Relaxed crystal structures

Y3IrI3 (P21/m), relaxed in r2SCAN+rVV10:
{"group": "P2_1/m", "cell": {"a": 8.707, "b": 4.237, "c": 12.115, "beta": 94.49}, "sites": [["Y", "2e", 0.101, 0.25, 0.3213], ["Y", "2e", 0.1415, 0.25, 0.8699], ["Y", "2e", 0.7439, 0.25, 0.8975], ["Ir", "2e", 0.0514, 0.25, 0.0948], ["I", "2e", 0.1465, 0.25, 0.6054], ["I", "2e", 0.5711, 0.25, 0.1357], ["I", "2e", 0.6401, 0.25, 0.6317]]}

Y5Ir3 (P63/mcm), relaxed in r2SCAN+rVV10:
{"group": "P6_3/mcm", "cell": {"a": 8.281, "c": 6.214}, "sites": [["Y", "4d", "1/3", "2/3", 0], ["Y", "6g", 0.2614, 0, 0.25], ["Ir", "6g", 0.611, 0, 0.25]]}

Y4IrI5 (C2/m), relaxed in r2SCAN+rVV10:
{"group": "C2/m", "cell": {"a": 19.092, "b": 4.141, "c": 8.806, "beta": 103.29}, "sites": [["Ir", "2a", 0, 0, 0], ["Y", "4i", 0.0008, 0.5, 0.2072], ["Y", "4i", 0.1429, 0, 0.0755], ["I", "2c", 0, 0, 0.5], ["I", "4i", 0.1705, 0.5, 0.3472], ["I", "4i", 0.1758, 0.5, 0.8285]]}

Y4IrI5 (C2/m), relaxed in PBEsol:
{"group": "C2/m", "cell": {"a": 19, "b": 4.058, "c": 8.72, "beta": 102.89}, "sites": [["Ir", "2a", 0, 0, 0], ["Y", "4i", 0.0008, 0.5, 0.205], ["Y", "4i", 0.1461, 0, 0.0766], ["I", "2c", 0, 0, 0.5], ["I", "4i", 0.17, 0.5, 0.3494], ["I", "4i", 0.177, 0.5, 0.825]]}

Y3IrI3 (P63/mcm), relaxed in r2SCAN+rVV10:
{"group": "P6_3/mcm", "cell": {"a": 9.369, "c": 6.351}, "sites": [["Ir", "2b", 0, 0, 0], ["Y", "6g", 0.2349, 0, 0.25], ["I", "6g", 0.594, 0, 0.25]]}

YIrSn (P-62m), relaxed in r2SCAN+rVV10:
{"group": "P-62m", "cell": {"a": 7.464, "c": 3.887}, "sites": [["Y", "3f", 0.5941, 0, 0], ["Sn", "3g", 0.2602, 0, 0.5], ["Ir", "1a", 0, 0, 0], ["Ir", "2d", "1/3", "2/3", 0.5]]}

Y3IrBr3 (P21/m), relaxed in r2SCAN+rVV10:
{"group": "P2_1/m", "cell": {"a": 8.344, "b": 4.114, "c": 11.635, "beta": 92.42}, "sites": [["Y", "2e", 0.1049, 0.25, 0.3311], ["Y", "2e", 0.1512, 0.25, 0.8602], ["Y", "2e", 0.7297, 0.25, 0.8977], ["Ir", "2e", 0.054, 0.25, 0.0978], ["Br", "2e", 0.1349, 0.25, 0.5998], ["Br", "2e", 0.5655, 0.25, 0.1332], ["Br", "2e", 0.6525, 0.25, 0.6373]]}

Y3ThIrBr5 (Cm), relaxed in r2SCAN+rVV10:
{"group": "Cm", "cell": {"a": 18.456, "b": 4.055, "c": 8.518, "beta": 106.13}, "sites": [["Ir", "2a", 0, 0, 0], ["Th", "2a", 0.0073, 0.5, 0.2144], ["Y", "2a", -0.0083, 0.5, 0.7768], ["Y", "2a", 0.1525, 0, 0.06], ["Y", "2a", 0.8463, 0, 0.9014], ["Br", "2a", -0.0123, 0, 0.501], ["Br", "2a", 0.1826, 0.5, 0.317], ["Br", "2a", 0.1723, 0.5, 0.8206], ["Br", "2a", 0.8205, 0.5, 0.6494], ["Br", "2a", 0.8246, 0.5, 0.1411]]}

Y2ThIrBr3 (P21/m), relaxed in PBEsol:
{"group": "P2_1/m", "cell": {"a": 8.807, "b": 3.978, "c": 12.08, "beta": 86.63}, "sites": [["Y", "2e", 0.1178, 0.25, 0.3492], ["Th", "2e", 0.0995, 0.25, 0.8873], ["Y", "2e", 0.6768, 0.25, 0.8761], ["Ir", "2e", 0.1122, 0.25, 0.1242], ["Br", "2e", 0.1197, 0.25, 0.5985], ["Br", "2e", 0.5935, 0.25, 0.1243], ["Br", "2e", 0.6469, 0.25, 0.6311]]}

Y3ThIrI5 (Cm), relaxed in r2SCAN+rVV10:
{"group": "Cm", "cell": {"a": 19.061, "b": 4.115, "c": 8.978, "beta": 103.72}, "sites": [["Ir", "2a", 0, 0, 0], ["Y", "2a", -0.0021, 0.5, 0.2096], ["Y", "2a", -0.0023, 0.5, 0.7883], ["Th", "2a", 0.142, 0, 0.0752], ["Y", "2a", 0.8575, 0, 0.9246], ["I", "2a", -0.0053, 0, 0.4977], ["I", "2a", 0.1665, 0.5, 0.3633], ["I", "2a", 0.1737, 0.5, 0.8131], ["I", "2a", 0.8285, 0.5, 0.6559], ["I", "2a", 0.8246, 0.5, 0.1698]]}

Y2ScIrCl3 (P21/m), relaxed in PBEsol:
{"group": "P2_1/m", "cell": {"a": 7.918, "b": 3.931, "c": 11.036, "beta": 93.23}, "sites": [["Y", "2e", 0.111, 0.25, 0.3391], ["Sc", "2e", 0.1413, 0.25, 0.8569], ["Y", "2e", 0.7082, 0.25, 0.9005], ["Ir", "2e", 0.0517, 0.25, 0.0948], ["Cl", "2e", 0.1247, 0.25, 0.6059], ["Cl", "2e", 0.5736, 0.25, 0.1338], ["Cl", "2e", 0.6537, 0.25, 0.639]]}

Y6Ir2Br7 (C2/m), relaxed in PBEsol:
{"group": "C2/m", "cell": {"a": 20.249, "b": 4.002, "c": 12.031, "beta": 122.37}, "sites": [["Ir", "4i", 0.2622, 0, 0.904], ["Y", "4i", 0.3469, 0, 0.185], ["Y", "4i", 0.3664, 0.5, 0.9508], ["Y", "4i", 0.2249, 0, 0.6509], ["Br", "4i", 0.1052, 0.5, 0.535], ["Br", "4i", 0.3282, 0.5, 0.6562], ["Br", "4i", 0.0324, 0, 0.7631], ["Br", "2b", 0, 0.5, 0]]}

LaY2IrCl3 (P21/m), relaxed in r2SCAN+rVV10:
{"group": "P2_1/m", "cell": {"a": 8.189, "b": 4.132, "c": 11.619, "beta": 83.22}, "sites": [["Y", "2e", 0.0895, 0.25, 0.3291], ["La", "2e", 0.199, 0.25, 0.8334], ["Y", "2e", 0.751, 0.25, 0.9147], ["Ir", "2e", 0.0271, 0.25, 0.1002], ["Cl", "2e", 0.1251, 0.25, 0.5783], ["Cl", "2e", 0.5218, 0.25, 0.1185], ["Cl", "2e", 0.6878, 0.25, 0.6686]]}

LaY2IrCl3 (P21/m), relaxed in r2SCAN:
{"group": "P2_1/m", "cell": {"a": 8.355, "b": 4.156, "c": 11.715, "beta": 83.39}, "sites": [["Y", "2e", 0.0884, 0.25, 0.3283], ["La", "2e", 0.1899, 0.25, 0.8384], ["Y", "2e", 0.7486, 0.25, 0.9126], ["Ir", "2e", 0.0337, 0.25, 0.1006], ["Cl", "2e", 0.1207, 0.25, 0.5799], ["Cl", "2e", 0.53, 0.25, 0.118], ["Cl", "2e", 0.6942, 0.25, 0.6697]]}

LaY2IrI3 (P21/m), relaxed in r2SCAN+rVV10:
{"group": "P2_1/m", "cell": {"a": 8.955, "b": 4.247, "c": 12.535, "beta": 105.41}, "sites": [["Y", "2e", 0.0659, 0.25, 0.33], ["La", "2e", 0.2187, 0.25, 0.8975], ["Y", "2e", 0.8053, 0.25, 0.8659], ["Ir", "2e", -0.0082, 0.25, 0.1003], ["I", "2e", 0.1648, 0.25, 0.6161], ["I", "2e", 0.4885, 0.25, 0.1479], ["I", "2e", 0.6679, 0.25, 0.6056]]}
